Relaxed point defects in GaInO3 (C2/m)

Each is one defect in a periodic cell, named by the atoms that it adds and removes. Nearby atoms may have rearranged, and its site needn't be the most stable one. Unless it was free, the lattice is the bulk crystal's, which may come from another functional.

One O vacancy (Ga18In18O53, charge +2), loosely relaxed in r2SCAN:
89
Lattice="0 9.6787 0 7.7469 4.8393 -5.8663 -11.7266 0 -5.9264" pbc="T T T"
Ga -5.371 4.843 -10.57
Ga -5.42 8.073 -10.586
Ga -5.42 11.291 -10.586
O -4.459 6.472 -10.321
O -4.487 9.682 -10.345
O -4.459 12.893 -10.321
In -2.355 6.577 -10.105
In -2.353 12.786 -10.105
In -2.399 9.678 -9.947
O -6.72 4.841 -9.269
O -6.748 8.104 -9.281
O -6.748 11.256 -9.281
O -0.338 6.378 -9.227
O -0.286 9.68 -9.212
O -0.335 12.979 -9.227
O -2.471 8.034 -8.478
O -2.47 11.324 -8.481
In -6.86 3.17 -7.826
In -6.861 6.509 -7.825
In -0.148 4.84 -7.66
In -0.379 8.051 -7.69
In -6.818 9.68 -7.737
In -0.379 11.306 -7.69
O -4.705 3.201 -7.527
O -4.707 6.48 -7.526
O 1.753 8.047 -7.372
O -4.685 9.678 -7.416
O 1.754 11.308 -7.372
O 1.89 4.838 -7.338
Ga 2.754 6.484 -7.089
Ga -3.796 8.052 -7.135
Ga 2.649 9.677 -7.094
Ga -3.795 11.307 -7.139
Ga 2.755 12.872 -7.089
Ga -4.639 4.84 -6.676
O -7.216 1.623 -6.431
O -0.751 3.266 -6.427
O -6.598 4.838 -6.434
O 5.833 4.84 -6.391
O -0.749 6.414 -6.424
O -7.218 8.056 -6.431
O 5.788 8.055 -6.403
O -0.731 9.679 -6.411
O 5.787 11.305 -6.404
O -9.635 3.322 -5.476
O -9.635 6.358 -5.475
O -3.305 8.049 -5.379
O 3.178 9.679 -5.354
O -3.308 11.309 -5.382
O -3.45 4.84 -5.33
O 3.266 6.481 -5.345
O -9.8 9.681 -5.325
O 3.267 12.878 -5.345
Ga -6.696 1.597 -4.676
Ga -0.184 3.24 -4.669
Ga -0.184 6.444 -4.666
Ga -6.694 8.081 -4.676
Ga -0.178 9.682 -4.665
Ga -6.653 4.838 -4.542
O 0.756 4.842 -4.458
O -5.787 3.195 -4.358
O -5.787 6.482 -4.359
O 0.719 8.058 -4.399
O -5.785 9.679 -4.381
O 0.719 11.306 -4.401
In 2.885 4.84 -4.103
In 2.847 8.076 -4.05
In -3.627 9.679 -4.079
In 2.847 11.282 -4.05
In -3.622 3.204 -4.013
In -3.623 6.474 -4.011
O -1.505 3.24 -3.354
O -1.506 6.44 -3.352
O -1.499 9.681 -3.35
O -3.698 1.604 -2.55
O -3.699 8.075 -2.551
O 2.785 3.253 -2.545
O -3.754 4.838 -2.528
O 2.784 6.426 -2.545
O 2.767 9.678 -2.511
In -1.579 1.61 -1.838
In -1.634 4.84 -1.82
In -1.579 8.072 -1.839
O 0.501 4.837 -1.535
O 0.555 1.619 -1.438
O 0.554 8.055 -1.436
Ga 1.429 3.253 -1.266
Ga 1.429 6.42 -1.266
Ga 1.444 9.676 -1.208

One O vacancy (Ga18In18O53, charge +1, atomic moments summing to 0.6 μB), loosely relaxed in r2SCAN:
89
Lattice="0 9.6787 0 7.7469 4.8393 -5.8663 -11.7266 0 -5.9264" pbc="T T T"
Ga -5.392 4.842 -10.576
Ga -5.419 8.074 -10.592
Ga -5.419 11.289 -10.592
O -4.486 6.467 -10.348
O -4.493 9.682 -10.341
O -4.487 12.896 -10.349
In -2.367 6.467 -9.997
In -2.389 9.68 -9.955
In -2.367 12.894 -9.995
O -6.74 4.841 -9.268
O -6.753 8.101 -9.288
O -6.753 11.258 -9.289
O -0.276 6.425 -9.224
O -0.261 9.68 -9.229
O -0.271 12.929 -9.224
O -2.459 8.06 -8.462
O -2.458 11.298 -8.461
In -6.854 3.17 -7.829
In -6.854 6.509 -7.827
In -0.275 4.839 -7.699
In -0.367 8.055 -7.701
In -6.825 9.679 -7.737
In -0.367 11.303 -7.7
O -4.701 3.186 -7.539
O -4.703 6.492 -7.537
O 1.765 8.058 -7.371
O -4.693 9.678 -7.409
O 1.766 11.299 -7.371
O 1.812 4.84 -7.35
Ga 2.713 6.463 -7.1
Ga -3.784 8.06 -7.137
Ga 2.67 9.679 -7.099
Ga -3.784 11.296 -7.138
Ga 2.712 12.895 -7.099
Ga -4.59 4.839 -6.721
O -7.191 1.63 -6.44
O -0.744 3.247 -6.412
O -6.57 4.837 -6.447
O 5.791 4.841 -6.394
O -0.743 6.433 -6.412
O -7.192 8.049 -6.441
O 5.772 8.062 -6.408
O -0.719 9.679 -6.413
O 5.771 11.297 -6.409
O -9.683 3.253 -5.42
O -9.686 6.43 -5.419
O -3.294 8.05 -5.378
O -9.72 9.68 -5.406
O 3.196 9.68 -5.358
O -3.295 11.306 -5.379
O 3.231 12.894 -5.35
O -3.435 4.839 -5.34
O 3.23 6.466 -5.35
Ga -6.68 1.602 -4.682
Ga -0.179 3.234 -4.665
Ga -0.179 6.451 -4.664
Ga -6.678 8.075 -4.683
Ga -0.178 9.681 -4.665
Ga -6.623 4.839 -4.555
O -5.756 3.199 -4.371
O 0.74 4.842 -4.42
O -5.755 6.478 -4.372
O 0.726 8.063 -4.4
O -5.767 9.678 -4.41
O 0.726 11.3 -4.401
In 2.864 4.839 -4.078
In 2.849 8.074 -4.057
In -3.628 9.679 -4.081
In 2.849 11.287 -4.057
In -3.612 3.204 -4.018
In -3.613 6.473 -4.017
O -1.504 3.236 -3.351
O -1.505 9.68 -3.354
O -1.505 6.446 -3.349
O -3.714 1.599 -2.546
O 2.778 3.247 -2.524
O -3.737 4.839 -2.535
O 2.777 6.432 -2.524
O -3.716 8.08 -2.547
O 2.771 9.679 -2.537
In -1.595 1.608 -1.832
In -1.61 4.84 -1.825
In -1.596 8.074 -1.832
O 0.535 1.615 -1.475
O 0.52 4.838 -1.493
O 0.535 8.061 -1.475
Ga 1.429 3.231 -1.223
Ga 1.429 6.446 -1.223
Ga 1.441 9.677 -1.232

One Ga vacancy (Ga17In18O54, charge -3), loosely relaxed in r2SCAN:
89
Lattice="0 9.6787 0 7.7469 4.8393 -5.8663 -11.7266 0 -5.9264" pbc="T T T"
Ga -5.427 8.073 -10.554
Ga -5.426 11.283 -10.552
Ga -5.409 4.839 -10.531
O -4.523 6.463 -10.364
O -4.522 12.895 -10.361
O -4.507 9.678 -10.29
In -2.403 6.422 -9.887
In -2.362 9.68 -9.939
In -2.402 12.936 -9.887
O -6.78 4.841 -9.277
O -6.79 8.096 -9.287
O -0.212 9.679 -9.268
O -6.79 11.264 -9.287
O -0.207 6.496 -9.234
O -0.207 12.862 -9.233
O -2.385 4.839 -8.544
O -2.442 8.104 -8.419
O -2.441 11.255 -8.418
In -6.795 3.224 -7.717
In -0.49 4.84 -7.691
In -6.795 6.457 -7.717
In -0.332 8.076 -7.747
In -6.839 9.68 -7.72
In -0.332 11.28 -7.747
O -4.808 3.07 -7.441
O 1.737 4.839 -7.416
O -4.808 6.611 -7.445
O 1.791 8.081 -7.388
O -4.727 9.681 -7.379
O 1.79 11.278 -7.386
Ga 2.651 6.445 -7.147
Ga -3.831 8.05 -7.129
Ga 2.715 9.68 -7.123
Ga -3.828 11.312 -7.128
Ga 2.653 12.914 -7.147
O -7.319 1.598 -6.423
O -0.576 3.186 -6.405
O -7.325 4.84 -6.433
O 5.758 4.837 -6.368
O -0.572 6.491 -6.405
O -7.317 8.083 -6.422
O 5.762 8.081 -6.378
O -0.645 9.677 -6.413
O 5.765 11.274 -6.377
O -9.823 3.204 -5.363
O 3.166 6.446 -5.38
O -9.824 6.476 -5.363
O -3.2 8.106 -5.386
O -9.801 9.679 -5.418
O 3.187 9.678 -5.358
O -3.198 11.252 -5.385
O 3.167 12.91 -5.38
O -2.833 4.837 -5.226
Ga -6.678 1.623 -4.709
Ga -6.638 4.841 -4.74
Ga -6.677 8.061 -4.707
Ga -0.176 9.674 -4.65
Ga -0.185 3.226 -4.639
Ga -0.184 6.444 -4.639
O -5.731 3.23 -4.459
O -5.731 6.453 -4.459
O -5.754 9.682 -4.473
O 0.729 4.835 -4.35
O 0.736 8.068 -4.377
O 0.736 11.283 -4.378
In -3.571 3.27 -4.197
In -3.57 6.407 -4.2
In -3.632 9.678 -4.068
In 2.862 4.839 -4.042
In 2.856 8.062 -4.049
In 2.856 11.294 -4.05
O -1.446 3.174 -3.28
O -1.447 6.501 -3.282
O -1.497 9.677 -3.329
O -3.739 1.624 -2.573
O -3.738 8.054 -2.574
O 2.756 3.224 -2.53
O -3.707 4.841 -2.531
O 2.756 6.453 -2.529
O 2.743 9.677 -2.545
In -1.616 4.839 -1.855
In -1.631 1.609 -1.804
In -1.631 8.067 -1.805
O 0.513 1.614 -1.495
O 0.525 4.838 -1.452
O 0.512 8.062 -1.495
Ga 1.441 3.216 -1.201
Ga 1.439 6.462 -1.201
Ga 1.429 9.677 -1.222

One Ga vacancy (Ga17In18O54, charge -2, atomic moments summing to 0.8 μB), loosely relaxed in r2SCAN:
89
Lattice="0 9.6787 0 7.7469 4.8393 -5.8663 -11.7266 0 -5.9264" pbc="T T T"
Ga -5.424 8.073 -10.567
Ga -5.422 11.285 -10.566
Ga -5.402 4.839 -10.542
O -4.526 6.466 -10.344
O -4.509 9.679 -10.308
O -4.525 12.892 -10.341
In -2.406 6.421 -9.887
In -2.368 9.679 -9.937
In -2.403 12.934 -9.89
O -6.763 4.84 -9.271
O -6.769 8.088 -9.278
O -0.22 9.68 -9.255
O -6.769 11.27 -9.28
O -0.207 6.498 -9.232
O -0.207 12.86 -9.232
O -2.376 4.838 -8.544
O -2.445 8.101 -8.412
O -2.445 11.255 -8.412
In -6.774 3.228 -7.717
In -0.466 4.84 -7.717
In -6.773 6.45 -7.716
In -0.336 8.072 -7.741
In -6.83 9.68 -7.722
In -0.337 11.287 -7.74
O -4.774 3.108 -7.394
O 1.742 4.838 -7.402
O -4.772 6.568 -7.396
O 1.797 8.076 -7.388
O -4.714 9.677 -7.371
O 1.796 11.282 -7.387
Ga 2.653 6.44 -7.123
Ga -3.819 8.047 -7.121
Ga 2.711 9.679 -7.122
Ga -3.818 11.309 -7.123
Ga 2.655 12.917 -7.123
O -7.297 1.601 -6.432
O -0.614 3.204 -6.398
O -7.316 4.839 -6.437
O 5.785 4.838 -6.383
O -0.613 6.476 -6.4
O -7.294 8.078 -6.432
O 5.768 8.077 -6.398
O -0.65 9.678 -6.412
O 5.771 11.278 -6.398
O -9.816 3.203 -5.36
O 3.177 6.446 -5.365
O -9.815 6.473 -5.361
O -3.211 8.09 -5.369
O -9.804 9.678 -5.426
O 3.209 9.679 -5.365
O -3.21 11.267 -5.371
O 3.178 12.911 -5.366
O -3.065 4.838 -5.345
Ga -6.69 1.616 -4.712
Ga -6.665 4.843 -4.734
Ga -0.147 6.46 -4.65
Ga -6.688 8.067 -4.71
Ga -0.169 9.68 -4.656
Ga -0.149 3.222 -4.648
O -5.75 3.231 -4.454
O -5.747 6.452 -4.453
O -5.754 9.681 -4.463
O 0.74 4.841 -4.352
O 0.747 8.077 -4.374
O 0.746 11.284 -4.375
In -3.639 3.214 -4.127
In -3.636 6.463 -4.126
In -3.635 9.68 -4.07
In 2.878 4.837 -4.025
In 2.875 8.064 -4.042
In 2.874 11.293 -4.042
O -1.5 3.224 -3.356
O -1.498 6.455 -3.356
O -1.498 9.678 -3.338
O -3.737 1.612 -2.555
O -3.717 4.839 -2.575
O -3.735 8.066 -2.556
O 2.771 3.22 -2.523
O 2.771 6.455 -2.525
O 2.75 9.677 -2.546
In -1.598 4.838 -1.85
In -1.617 1.615 -1.824
In -1.616 8.062 -1.824
O 0.513 1.621 -1.509
O 0.533 4.836 -1.465
O 0.513 8.051 -1.508
Ga 1.454 3.215 -1.198
Ga 1.454 6.457 -1.199
Ga 1.424 9.675 -1.23

One In vacancy (Ga18In17O54, charge -3), loosely relaxed in r2SCAN:
89
Lattice="0 9.6787 0 7.7469 4.8393 -5.8663 -11.7266 0 -5.9264" pbc="T T T"
Ga -5.391 4.875 -10.588
Ga -5.395 8.029 -10.588
Ga -5.389 11.291 -10.577
O -4.567 6.453 -10.318
O -4.521 9.664 -10.334
O -4.521 12.919 -10.334
In -2.367 9.56 -9.975
In -2.367 13.018 -9.973
O -6.769 4.821 -9.286
O -6.771 8.083 -9.286
O -6.741 11.29 -9.279
O -0.216 9.705 -9.233
O -0.215 12.875 -9.233
O -0.038 6.451 -9.068
O -2.486 11.291 -8.459
O -2.44 4.663 -8.323
O -2.44 8.239 -8.323
In -0.423 4.861 -7.764
In -6.788 6.451 -7.805
In -0.421 8.041 -7.764
In -6.864 3.229 -7.742
In -6.863 9.673 -7.741
In -0.388 11.29 -7.75
O -4.75 3.22 -7.385
O 1.757 4.821 -7.355
O 1.757 8.082 -7.355
O -4.748 9.686 -7.384
O 1.772 11.291 -7.372
O -4.701 6.452 -7.347
Ga -3.814 11.293 -7.163
Ga -3.788 4.829 -7.146
Ga 2.623 6.452 -7.13
Ga -3.789 8.076 -7.148
Ga 2.664 9.68 -7.108
Ga 2.664 12.903 -7.109
O -7.169 1.612 -6.468
O -7.135 4.876 -6.475
O -7.133 8.025 -6.475
O -0.64 3.219 -6.41
O 5.74 4.83 -6.415
O -0.719 6.451 -6.371
O 5.74 8.071 -6.416
O -0.64 9.682 -6.41
O 5.773 11.29 -6.401
O -9.498 3.334 -5.477
O -9.495 9.559 -5.478
O -3.302 4.831 -5.362
O -9.832 6.45 -5.351
O 3.146 6.452 -5.365
O -3.302 8.071 -5.363
O 3.186 9.684 -5.356
O -3.272 11.291 -5.397
O 3.187 12.899 -5.357
Ga -6.783 1.612 -4.688
Ga -0.175 3.221 -4.659
Ga -6.688 4.839 -4.707
Ga -0.18 6.451 -4.653
Ga -6.688 8.064 -4.707
Ga -0.175 9.68 -4.659
O -5.777 3.224 -4.471
O -5.777 9.679 -4.47
O 0.719 4.837 -4.363
O -5.764 6.452 -4.41
O 0.719 8.065 -4.363
O 0.729 11.29 -4.373
In -3.672 3.216 -4.085
In -3.651 6.451 -4.08
In -3.67 9.687 -4.085
In 2.848 4.836 -4.042
In 2.847 8.065 -4.041
In 2.857 11.292 -4.032
O -1.528 3.217 -3.365
O -1.527 9.686 -3.365
O -1.523 6.451 -3.347
O -3.759 1.612 -2.558
O 2.752 3.223 -2.555
O -3.742 8.066 -2.551
O 2.751 9.68 -2.555
O -3.741 4.836 -2.549
O 2.757 6.45 -2.525
In -1.598 1.611 -1.827
In -1.6 4.834 -1.838
In -1.601 8.068 -1.837
O 0.528 1.609 -1.5
O 0.515 4.833 -1.5
O 0.514 8.066 -1.501
Ga 1.434 6.451 -1.18
Ga 1.469 3.212 -1.142
Ga 1.471 9.687 -1.14

One In vacancy (Ga18In17O54, charge -2, atomic moments summing to 0.8 μB), loosely relaxed in r2SCAN:
89
Lattice="0 9.6787 0 7.7469 4.8393 -5.8663 -11.7266 0 -5.9264" pbc="T T T"
Ga -5.391 4.887 -10.576
Ga -5.397 8.024 -10.576
Ga -5.384 11.294 -10.575
O -4.537 6.457 -10.323
O -4.512 9.661 -10.33
O -4.511 12.925 -10.33
In -2.389 9.589 -9.919
In -2.386 12.993 -9.923
O -6.765 4.829 -9.272
O -6.769 8.076 -9.271
O -6.737 11.291 -9.279
O -0.236 9.703 -9.249
O -0.234 12.876 -9.247
O -0.052 6.451 -9.101
O -2.493 11.291 -8.437
O -2.446 4.692 -8.342
O -2.449 8.208 -8.345
In -0.418 4.867 -7.768
In -6.82 6.45 -7.774
In -0.419 8.035 -7.768
In -6.849 3.229 -7.744
In -6.852 9.673 -7.742
In -0.377 11.29 -7.743
O -4.744 3.224 -7.382
O 1.756 4.823 -7.364
O 1.756 8.082 -7.366
O -4.746 9.679 -7.382
O 1.774 11.291 -7.38
O -4.73 6.451 -7.34
Ga -3.788 4.839 -7.147
Ga 2.624 6.453 -7.136
Ga -3.79 8.065 -7.146
Ga 2.666 9.678 -7.118
Ga -3.823 11.29 -7.137
Ga 2.666 12.906 -7.118
O -7.179 1.612 -6.461
O -7.224 4.857 -6.454
O -7.218 8.042 -6.454
O -0.641 3.224 -6.415
O 5.755 4.83 -6.406
O -0.711 6.451 -6.375
O 5.752 8.073 -6.407
O -0.643 9.678 -6.415
O 5.793 11.29 -6.398
O -9.517 3.318 -5.488
O -9.511 9.586 -5.486
O -3.293 4.834 -5.368
O 3.16 6.453 -5.373
O -3.292 8.067 -5.368
O 3.198 9.68 -5.366
O -3.263 11.291 -5.386
O 3.199 12.902 -5.366
O -9.837 6.449 -5.344
Ga -6.738 1.61 -4.685
Ga -0.172 3.224 -4.664
Ga -6.681 4.838 -4.702
Ga -0.173 6.453 -4.655
Ga -6.681 8.061 -4.701
Ga -0.172 9.681 -4.664
O -5.763 3.232 -4.477
O -5.763 9.668 -4.476
O 0.726 4.838 -4.354
O -5.761 6.449 -4.427
O 0.725 8.068 -4.355
O 0.733 11.292 -4.364
In -3.656 3.221 -4.085
In 2.857 4.838 -4.057
In -3.64 6.45 -4.083
In 2.855 8.065 -4.056
In -3.655 9.681 -4.086
In 2.869 11.291 -4.059
O -1.515 3.218 -3.356
O -1.515 9.685 -3.356
O -1.51 6.451 -3.34
O -3.759 1.612 -2.563
O 2.756 3.217 -2.556
O -3.737 4.838 -2.556
O -3.737 8.063 -2.556
O 2.755 9.686 -2.558
O 2.75 6.449 -2.528
In -1.624 1.612 -1.825
In -1.608 4.834 -1.836
In -1.607 8.067 -1.836
O 0.52 1.608 -1.471
O 0.522 4.826 -1.473
O 0.523 8.068 -1.476
Ga 1.449 3.207 -1.205
Ga 1.437 6.448 -1.185
Ga 1.452 9.686 -1.201

One interstitial O atom (Ga18In18O55, charge -2), loosely relaxed in r2SCAN:
91
Lattice="0 9.6787 0 7.7469 4.8393 -5.8663 -11.7266 0 -5.9264" pbc="T T T"
O -3.059 8.139 -11.041
Ga -5.077 8.02 -10.652
Ga -5.483 4.805 -10.566
O -4.555 12.888 -10.41
O -4.711 9.828 -10.168
O -4.504 6.278 -10.138
In -2.268 6.445 -10.043
In -2.468 12.879 -9.874
In -2.59 9.738 -9.736
O -6.628 7.987 -9.372
O -6.811 4.791 -9.258
O -6.848 11.354 -9.285
O -0.279 12.863 -9.25
O -0.202 6.427 -9.225
O -0.338 9.7 -9.249
O -2.413 4.865 -8.429
O -2.371 7.982 -8.401
O -2.591 11.354 -8.318
In -6.632 9.602 -7.95
In -0.314 4.832 -7.764
In -6.75 6.459 -7.818
In -0.285 8.051 -7.769
In -0.426 11.289 -7.718
In -6.962 3.207 -7.633
O -4.722 3.383 -7.549
O -4.503 9.512 -7.54
O 1.795 4.822 -7.365
O 1.82 8.06 -7.375
O 1.749 11.269 -7.374
O -4.665 6.452 -7.279
Ga -3.742 4.854 -7.122
Ga 2.7 6.43 -7.097
Ga -3.655 7.984 -7.056
Ga 2.702 9.687 -7.093
Ga 2.67 12.875 -7.092
Ga -4.142 11.319 -7.039
Ga -10.093 3.108 -6.91
O -6.148 11.191 -6.646
O -7.238 4.942 -6.462
O -7.147 8.102 -6.519
O 5.714 11.274 -6.471
O -0.671 3.237 -6.421
O 5.757 4.835 -6.416
O -0.661 6.452 -6.424
O 5.879 8.032 -6.407
O -0.683 9.646 -6.427
O -8.473 2.414 -5.927
O -9.729 9.563 -5.36
O -3.369 11.303 -5.357
O -3.251 4.826 -5.346
O -9.818 6.397 -5.305
O 3.182 6.422 -5.343
O -3.21 8.063 -5.291
O 3.19 9.689 -5.337
O 3.168 12.885 -5.341
Ga -6.869 1.711 -4.916
Ga -0.19 3.228 -4.665
Ga -6.754 4.896 -4.704
Ga -0.169 6.462 -4.671
Ga -6.718 8.098 -4.737
Ga -0.191 9.648 -4.672
Ga 6.16 11.357 -4.706
O -5.85 3.283 -4.445
O 0.71 4.839 -4.398
O -5.791 6.483 -4.415
O 0.758 8.065 -4.388
O -5.873 9.723 -4.411
O 0.688 11.276 -4.389
In -3.741 9.69 -4.05
In -3.711 3.226 -4.045
In 2.82 4.826 -4.002
In -3.656 6.434 -4.039
In 2.932 8.05 -4.045
In 2.793 11.284 -3.995
O -1.52 3.21 -3.363
O -1.491 6.439 -3.35
O -1.523 9.669 -3.363
O -3.718 1.611 -2.534
O 2.702 3.233 -2.548
O -3.714 4.827 -2.535
O 2.785 6.475 -2.515
O -3.751 8.059 -2.545
O 2.842 9.636 -2.513
In -1.527 1.593 -1.855
In -1.587 8.065 -1.856
In -1.499 4.808 -1.844
O 0.61 1.538 -1.451
O 0.634 4.776 -1.48
O 0.549 8.017 -1.479
Ga 1.478 6.402 -1.162
Ga 1.512 9.604 -1.193

One interstitial O atom (Ga18In18O55, charge -1, atomic moments summing to 0.9 μB), loosely relaxed in r2SCAN:
91
Lattice="0 9.6787 0 7.7469 4.8393 -5.8663 -11.7266 0 -5.9264" pbc="T T T"
O -2.793 8.124 -11.108
Ga -5.461 4.807 -10.577
Ga -5.189 8.028 -10.609
Ga -5.505 11.316 -10.616
O -4.542 12.885 -10.359
O -4.503 6.336 -10.207
O -4.61 9.762 -10.22
In -2.314 6.415 -9.981
In -2.433 12.874 -9.905
In -2.487 9.723 -9.805
O -6.784 4.817 -9.265
O -6.67 8.011 -9.331
O -6.805 11.325 -9.29
O -0.227 6.427 -9.2
O -0.306 9.686 -9.242
O -0.271 12.873 -9.235
O -2.436 4.842 -8.424
O -2.412 8.011 -8.4
O -2.551 11.325 -8.359
In -6.731 9.614 -7.884
In -6.786 6.463 -7.785
In -6.906 3.243 -7.707
In -0.329 4.825 -7.728
In -0.321 8.054 -7.731
In -0.401 11.289 -7.707
O -4.716 3.323 -7.486
O -4.606 9.569 -7.473
O 1.785 4.823 -7.357
O 1.793 8.056 -7.366
O 1.756 11.275 -7.373
O -4.677 6.451 -7.331
Ga -10.2 3.142 -7.053
Ga -3.759 4.849 -7.111
Ga 2.69 6.435 -7.102
Ga -3.71 8.016 -7.073
Ga 2.687 9.679 -7.102
Ga -4.036 11.307 -7.08
Ga 2.677 12.881 -7.098
O -6.41 11.212 -6.585
O -7.215 4.909 -6.455
O -7.186 8.086 -6.479
O -0.699 3.227 -6.407
O 5.762 4.827 -6.413
O -0.693 6.445 -6.411
O 5.88 8.04 -6.396
O -0.698 9.66 -6.413
O 5.743 11.271 -6.446
O -8.475 2.405 -5.915
O 3.207 6.433 -5.356
O -9.752 9.59 -5.368
O 3.204 9.677 -5.351
O -3.373 11.297 -5.369
O 3.198 12.893 -5.353
O -3.256 4.832 -5.349
O -9.78 6.412 -5.344
O -3.236 8.065 -5.315
Ga -6.771 1.681 -4.775
Ga -0.183 3.224 -4.661
Ga -6.722 4.882 -4.696
Ga -0.174 6.459 -4.665
Ga -6.706 8.09 -4.712
Ga -0.182 9.66 -4.662
O -5.812 3.275 -4.409
O 0.72 4.838 -4.406
O -5.78 6.476 -4.42
O 0.749 8.064 -4.39
O -5.833 9.705 -4.387
O 0.714 11.282 -4.398
In -3.679 3.225 -4.05
In 2.906 8.049 -4.055
In -3.701 9.684 -4.05
In 2.835 4.835 -4.035
In -3.65 6.441 -4.045
In 2.829 11.285 -4.032
O -1.518 3.208 -3.359
O -1.521 9.671 -3.359
O -1.501 6.441 -3.349
O 2.733 3.234 -2.564
O -3.723 1.611 -2.538
O -3.721 4.826 -2.538
O 2.777 6.465 -2.528
O -3.742 8.058 -2.547
O 2.813 9.652 -2.521
In -1.562 1.593 -1.848
In -1.541 4.815 -1.847
In -1.592 8.057 -1.849
O 0.571 1.546 -1.489
O 0.59 4.797 -1.51
O 0.539 8.025 -1.476
Ga 1.465 6.412 -1.185
Ga 1.483 9.619 -1.201

One interstitial Ga atom (Ga19In18O54, charge +3), loosely relaxed in r2SCAN:
91
Lattice="0 9.6787 0 7.7469 4.8393 -5.8663 -11.7266 0 -5.9264" pbc="T T T"
Ga -5.278 7.937 -10.694
Ga -5.28 11.43 -10.695
O -4.398 6.317 -10.465
O -4.397 13.046 -10.465
O -4.597 9.684 -10.217
In -2.392 9.683 -9.917
In -2.401 6.501 -9.77
In -2.4 12.863 -9.769
O -6.651 7.907 -9.383
O -6.654 11.457 -9.384
O -0.257 6.44 -9.255
O -0.257 12.924 -9.254
O -7.07 4.844 -9.201
O -0.231 9.683 -9.241
O -2.5 4.843 -8.375
O -2.445 8.118 -8.373
O -2.445 11.246 -8.373
In -6.388 9.682 -8.269
In -6.881 3.201 -7.738
In -0.344 4.843 -7.722
In -6.881 6.484 -7.737
In -0.283 8.084 -7.74
In -0.283 11.28 -7.739
O -4.759 3.18 -7.421
O 1.78 4.841 -7.37
O -4.758 6.504 -7.421
O 1.837 8.041 -7.304
O -4.619 9.682 -7.264
O 1.837 11.321 -7.304
Ga -3.902 4.842 -7.139
Ga 2.711 6.425 -7.095
Ga -3.735 8.037 -7.05
Ga 2.723 9.681 -7.084
Ga -3.735 11.328 -7.051
Ga 2.71 12.937 -7.093
Ga -8.685 9.681 -6.708
O -7.349 1.406 -6.49
O -0.748 3.205 -6.482
O -7.223 4.842 -6.475
O 5.856 4.841 -6.46
O -0.751 6.481 -6.483
O 5.833 8.051 -6.476
O -7.35 8.279 -6.489
O 5.832 11.312 -6.477
O -0.577 9.682 -6.412
Ga 7.737 4.841 -5.857
O -3.4 4.843 -5.388
O -9.8 3.21 -5.323
O 3.361 6.254 -5.32
O -9.794 6.477 -5.323
O -3.227 8.045 -5.319
O -9.846 9.682 -5.329
O 3.246 9.682 -5.332
O -3.228 11.319 -5.32
O 3.358 13.112 -5.318
Ga 4.668 4.845 -5.099
Ga -0.242 3.198 -4.752
Ga -0.242 6.49 -4.753
Ga -6.694 1.585 -4.715
Ga -6.7 4.843 -4.722
Ga -6.694 8.101 -4.714
Ga -0.077 9.683 -4.661
O -5.817 3.2 -4.505
O 0.645 4.845 -4.546
O -5.817 6.486 -4.506
O 0.78 8.021 -4.379
O -5.758 9.682 -4.445
O 0.78 11.345 -4.379
In -3.695 3.243 -4.062
In -3.695 6.442 -4.062
In 2.904 8.042 -4.07
In -3.635 9.682 -4.078
In 2.903 11.323 -4.068
In 2.384 4.843 -3.49
O -1.53 3.277 -3.427
O -1.53 6.409 -3.427
O -1.478 9.682 -3.422
O -3.744 4.842 -2.562
O 3.072 9.681 -2.603
O -3.719 1.601 -2.548
O -3.721 8.083 -2.547
O 2.674 3.054 -2.411
O 2.673 6.632 -2.414
In -1.574 1.659 -2.026
In -1.576 8.025 -2.026
In -1.58 4.842 -1.887
O 0.64 4.842 -1.598
O 0.422 1.468 -1.326
O 0.42 8.214 -1.327
Ga 1.301 3.086 -1.098
Ga 1.303 6.599 -1.097
